Relaxed structures: Pnma Ir2Si(010) on P63/mmc Ta4AlC3(0001)

2 cells of Ir2Si(010) on 10 of Ta4AlC3(0001), with [100] along [1-100]; the film is strained by +2.6% and +2.0% in the plane and −2.1% along its normal. The learned potential PET-MAD placed the film on the substrate, for up to three pairs of terminations. DFT then relaxed up to 6 Å on each side of the interface, with the rest of the substrate held and the rest of the film rigid, and the same atoms of each slab alone.

The interface (10 Al, 30 C, 48 Ir, 24 Si and 40 Ta atoms), relaxed in r2SCAN+rVV10:
152
Lattice="0 5.4013 0 -15.5923 0 0 0 0 35.84" pbc="T T F"
Al -14.033 0.896 7.039
Al -10.914 0.896 7.039
Al -7.796 0.896 7.039
Al -4.677 0.896 7.039
Al -1.559 0.896 7.039
Al -12.473 3.596 7.039
Al -9.355 3.596 7.039
Al -6.237 3.596 7.039
Al -3.118 3.596 7.039
Al 0 3.596 7.039
Ta -12.478 0.004 9.233
Ta -9.359 0.004 9.233
Ta -6.241 0.004 9.233
Ta -3.122 0.004 9.233
Ta -0.004 0.004 9.233
Ta -14.037 2.704 9.233
Ta -10.918 2.704 9.233
Ta -7.8 2.704 9.233
Ta -4.681 2.704 9.233
Ta -1.563 2.704 9.233
C -12.476 1.801 10.426
C -9.357 1.801 10.426
C -6.239 1.801 10.426
C -3.12 1.801 10.426
C -0.002 1.801 10.426
C -14.035 4.502 10.426
C -10.917 4.502 10.426
C -7.798 4.502 10.426
C -4.68 4.502 10.426
C -1.561 4.502 10.426
Ta -14.034 0.899 11.712
Ta -10.916 0.899 11.712
Ta -7.797 0.899 11.712
Ta -4.679 0.899 11.712
Ta -1.56 0.899 11.712
Ta -12.475 3.6 11.712
Ta -9.357 3.6 11.712
Ta -6.238 3.6 11.712
Ta -3.12 3.6 11.712
Ta -0.001 3.6 11.712
C -12.474 0.005 13.03
C -9.358 0.004 13.04
C -6.243 0.007 13.033
C -3.123 0 13.026
C -14.032 2.701 13.027
C -10.912 2.708 13.034
C -7.797 2.705 13.04
C -4.68 2.705 13.029
C -1.566 2.688 13.018
C -15.588 5.389 13.018
Ta -12.475 1.795 14.371
Ta -9.36 1.806 14.392
Ta -6.218 1.816 14.372
Ta -3.142 1.802 14.361
Ta -0.005 1.767 14.36
Ta -14.012 4.502 14.363
Ta -10.936 4.517 14.373
Ta -7.794 4.507 14.392
Ta -4.681 4.495 14.37
Ta -1.557 4.467 14.36
C -1.538 0.868 15.6
C -3.111 3.589 15.65
C -0.025 3.569 15.599
C -14.042 0.888 15.653
C -10.921 0.928 15.654
C -7.825 0.907 15.652
C -4.675 0.91 15.684
C -12.48 3.61 15.687
C -9.329 3.607 15.653
C -6.233 3.628 15.653
Ta -6.268 0.049 16.844
Ta -3.065 0.023 16.8
Ta -1.595 2.634 16.838
Ta -14.095 2.722 16.803
Ta -10.887 2.75 16.845
Ta -15.562 5.334 16.836
Ta -12.48 0.055 16.891
Ta -7.739 2.69 16.899
Ta -4.672 2.755 16.889
Ta -9.413 5.391 16.901
Ir -8.118 0.772 19.037
Ir -3.239 1.632 19.05
Ir -9.018 3.474 19.038
Ir -0.474 1.059 19.058
Ir -11.049 1.468 19.116
Si -5.899 1.775 19.071
Ir -1.064 3.758 19.057
Ir -6.082 4.171 19.116
Ir -13.889 4.333 19.052
Si -11.237 4.478 19.073
Si -13.528 1.829 19.157
Si -3.596 4.523 19.157
Ir -5.059 0.593 20.993
Si -9.661 2.171 21.04
Si -1.909 2.319 21.016
Ir -14.982 2.615 21.044
Ir -12.073 3.293 20.994
Si -7.472 4.872 21.039
Si -15.222 5.021 21.016
Ir -2.15 5.316 21.043
Ir -12.859 0.581 21.063
Ir -7.203 2.492 21.104
Ir -4.271 3.281 21.062
Ir -9.931 5.192 21.106
Ir -8.174 0.792 23.007
Ir -0.365 0.835 22.979
Ir -11.095 1.609 22.992
Ir -3.304 1.591 22.996
Si -13.597 1.883 22.984
Si -5.795 1.871 22.988
Ir -8.958 3.494 23.007
Ir -1.176 3.537 22.979
Ir -13.827 4.291 22.996
Ir -6.035 4.308 22.99
Si -11.337 4.571 22.99
Si -3.534 4.584 22.985
Ir -12.837 0.601 24.949
Ir -5.04 0.601 24.949
Si -9.702 2.282 24.927
Si -1.906 2.282 24.927
Ir -14.964 2.507 24.934
Ir -7.168 2.507 24.934
Si -15.226 4.979 24.925
Si -7.429 4.979 24.925
Ir -9.968 5.207 24.937
Ir -2.172 5.207 24.937
Ir -12.088 3.301 24.955
Ir -4.292 3.301 24.955
Ir -11.005 1.621 26.841
Ir -3.209 1.621 26.841
Ir -13.923 4.319 26.84
Ir -6.127 4.319 26.84
Ir -8.236 0.819 26.872
Ir -0.44 0.819 26.872
Si -13.618 1.89 26.903
Si -5.822 1.89 26.903
Ir -8.896 3.52 26.876
Ir -1.1 3.52 26.876
Si -11.316 4.595 26.904
Si -3.52 4.595 26.904
Ir -12.863 0.61 28.726
Ir -5.067 0.61 28.726
Ir -12.062 3.312 28.729
Ir -4.266 3.312 28.729
Si -9.792 2.326 28.849
Si -1.996 2.326 28.849
Ir -14.97 2.556 28.765
Ir -7.174 2.556 28.765
Si -15.136 5.03 28.85
Si -7.34 5.03 28.85
Ir -9.959 5.255 28.763
Ir -2.162 5.255 28.763

The strained slab of Pnma Ir2Si(010) alone (48 Ir and 24 Si atoms), relaxed in r2SCAN+rVV10:
72
Lattice="0 5.4013 0 -15.5923 0 0 0 0 23.04" pbc="T T F"
Si -13.739 1.818 6.634
Si -5.943 1.818 6.634
Si -11.189 4.519 6.633
Si -3.393 4.519 6.633
Ir -8.176 0.824 6.744
Ir -0.38 0.824 6.744
Ir -11.043 1.548 6.736
Ir -3.247 1.548 6.736
Ir -8.956 3.524 6.743
Ir -1.16 3.524 6.743
Ir -13.886 4.249 6.737
Ir -6.09 4.249 6.737
Ir -12.833 0.611 8.572
Ir -5.037 0.611 8.572
Si -9.676 2.228 8.586
Si -1.88 2.228 8.586
Ir -12.094 3.312 8.572
Ir -4.298 3.312 8.572
Si -15.252 4.929 8.587
Si -7.456 4.929 8.587
Ir -14.939 2.522 8.668
Ir -7.143 2.522 8.668
Ir -9.99 5.223 8.667
Ir -2.194 5.223 8.667
Ir -8.172 0.825 10.54
Ir -0.376 0.825 10.54
Ir -11.089 1.616 10.549
Ir -3.293 1.616 10.549
Si -13.571 1.878 10.546
Si -5.775 1.878 10.546
Ir -8.961 3.527 10.54
Ir -1.165 3.527 10.54
Ir -13.837 4.316 10.548
Ir -6.041 4.316 10.548
Si -11.356 4.578 10.547
Si -3.56 4.578 10.547
Ir -12.837 0.615 12.505
Ir -5.04 0.615 12.505
Si -9.702 2.296 12.483
Si -1.906 2.296 12.483
Ir -14.964 2.521 12.49
Ir -7.168 2.521 12.49
Ir -12.088 3.314 12.511
Ir -4.292 3.314 12.511
Si -15.226 4.993 12.481
Si -7.429 4.993 12.481
Ir -9.968 5.221 12.493
Ir -2.172 5.221 12.493
Ir -8.236 0.832 14.428
Ir -0.44 0.832 14.428
Ir -11.005 1.635 14.397
Ir -3.209 1.635 14.397
Ir -8.896 3.533 14.432
Ir -1.1 3.533 14.432
Ir -13.923 4.332 14.396
Ir -6.127 4.332 14.396
Si -13.618 1.904 14.459
Si -5.822 1.904 14.459
Si -11.316 4.608 14.46
Si -3.52 4.608 14.46
Ir -12.863 0.624 16.282
Ir -5.067 0.624 16.282
Ir -14.97 2.57 16.322
Ir -7.174 2.57 16.322
Ir -12.062 3.325 16.285
Ir -4.266 3.325 16.285
Ir -9.959 5.268 16.319
Ir -2.162 5.268 16.319
Si -9.792 2.34 16.405
Si -1.996 2.34 16.405
Si -15.136 5.044 16.406
Si -7.34 5.044 16.406

The interface (10 Al, 30 C, 48 Ir, 24 Si and 40 Ta atoms), relaxed in r2SCAN+rVV10:
152
Lattice="0 5.4013 0 -15.5923 0 0 0 0 35.84" pbc="T T F"
Ta -12.473 0.004 7.133
Ta -9.354 0.004 7.133
Ta -6.236 0.004 7.133
Ta -3.117 0.004 7.133
Ta 0.001 0.004 7.133
Ta -14.032 2.704 7.133
Ta -10.913 2.704 7.133
Ta -7.795 2.704 7.133
Ta -4.676 2.704 7.133
Ta -1.558 2.704 7.133
C -14.03 0.903 8.334
C -10.912 0.903 8.334
C -7.794 0.903 8.334
C -4.675 0.903 8.334
C -1.557 0.903 8.334
C -15.59 3.604 8.334
C -12.471 3.604 8.334
C -9.353 3.604 8.334
C -6.234 3.604 8.334
C -3.116 3.604 8.334
Ta -15.588 1.803 9.617
Ta -12.47 1.803 9.617
Ta -9.351 1.803 9.617
Ta -6.233 1.803 9.617
Ta -3.114 1.803 9.617
Ta -14.029 4.503 9.617
Ta -10.91 4.503 9.617
Ta -7.792 4.503 9.617
Ta -4.673 4.503 9.617
Ta -1.555 4.503 9.617
C -15.59 0 10.942
C -12.472 0 10.942
C -9.353 0 10.942
C -6.235 0 10.942
C -3.116 0 10.942
C -14.031 2.7 10.942
C -10.912 2.7 10.942
C -7.794 2.7 10.942
C -4.676 2.7 10.942
C -1.557 2.7 10.942
Ta -14.02 0.899 12.273
Ta -10.909 0.903 12.288
Ta -7.8 0.9 12.282
Ta -4.681 0.893 12.267
Ta -1.559 0.896 12.265
Ta -15.59 3.596 12.264
Ta -12.461 3.599 12.283
Ta -9.356 3.597 12.287
Ta -6.239 3.601 12.271
Ta -3.115 3.596 12.264
C -6.228 1.796 13.549
C -3.121 1.787 13.539
C -0.002 1.807 13.536
C -14.017 4.515 13.535
C -4.696 4.504 13.537
C -1.557 4.499 13.547
C -12.466 1.806 13.574
C -9.362 1.819 13.586
C -10.899 4.486 13.576
C -7.798 4.491 13.56
Ta -15.584 0.004 14.715
Ta -14.048 2.727 14.721
Ta -4.68 2.704 14.726
Ta -1.569 2.685 14.737
Ta -3.152 5.379 14.734
Ta -10.908 2.689 14.811
Ta -7.776 2.691 14.772
Ta -12.452 5.395 14.763
Ta -9.341 5.398 14.771
Ta -6.245 5.4 14.766
Al -1.568 0.794 16.865
Al -4.646 0.938 16.951
Al -13.797 1.27 16.999
Al -2.933 3.534 17.032
Al -9.095 3.638 16.996
Al -0.233 3.756 16.984
Al -10.941 0.721 17.077
Al -7.817 0.932 17.134
Al -5.89 3.661 17.113
Al -13.085 3.896 17.129
Ir -6.166 0.256 18.884
Ir -12.043 2.248 18.925
Ir -7.47 2.956 18.859
Ir -4.156 2.339 18.974
Ir -14.907 2.877 19.049
Ir -1.484 4.907 19.019
Ir -9.387 5.055 18.97
Ir -14.133 0.132 19.084
Si -1.623 1.949 19.146
Si -9.624 1.956 19.153
Si -11.791 4.616 19.209
Si -3.97 4.679 19.162
Si -13.397 1.532 20.94
Si -5.646 1.564 20.915
Si -7.839 4.268 20.907
Ir -3.219 0.543 20.985
Ir -11.039 0.568 21.029
Ir -8.098 1.247 20.998
Ir -2.442 3.225 21.019
Ir -10.269 3.258 20.995
Ir -5.381 3.948 21.015
Si -0.036 4.231 20.968
Ir -0.343 1.212 21.066
Ir -13.093 3.904 21.105
Ir -14.115 0.283 22.938
Ir -6.341 0.285 22.935
Si -9.475 1.93 22.929
Ir -4.228 2.194 22.934
Ir -14.948 2.978 22.943
Ir -7.139 2.978 22.93
Si -3.992 4.625 22.925
Ir -9.232 4.901 22.937
Si -1.722 1.917 22.961
Ir -11.982 2.202 22.983
Si -11.737 4.626 22.975
Ir -1.482 4.897 22.965
Ir -11.006 0.494 24.903
Ir -3.21 0.494 24.903
Ir -8.138 1.289 24.891
Ir -0.342 1.289 24.891
Si -13.396 1.517 24.879
Si -5.599 1.517 24.879
Ir -10.258 3.196 24.909
Ir -2.462 3.196 24.909
Ir -13.134 3.99 24.888
Ir -5.338 3.99 24.888
Si -7.872 4.215 24.881
Si -0.076 4.215 24.881
Ir -14.202 0.276 26.826
Ir -6.406 0.276 26.826
Ir -12.093 2.178 26.794
Ir -4.297 2.178 26.794
Ir -14.863 2.977 26.83
Ir -7.066 2.977 26.83
Ir -9.175 4.875 26.795
Ir -1.379 4.875 26.795
Si -9.486 1.902 26.858
Si -1.69 1.902 26.858
Si -11.787 4.606 26.857
Si -3.991 4.606 26.857
Ir -11.033 0.485 28.68
Ir -3.237 0.485 28.68
Ir -8.128 1.242 28.717
Ir -0.332 1.242 28.717
Ir -10.232 3.185 28.683
Ir -2.436 3.185 28.683
Ir -13.14 3.94 28.72
Ir -5.344 3.94 28.72
Si -13.306 1.466 28.804
Si -5.509 1.466 28.804
Si -7.962 4.17 28.803
Si -0.166 4.17 28.803
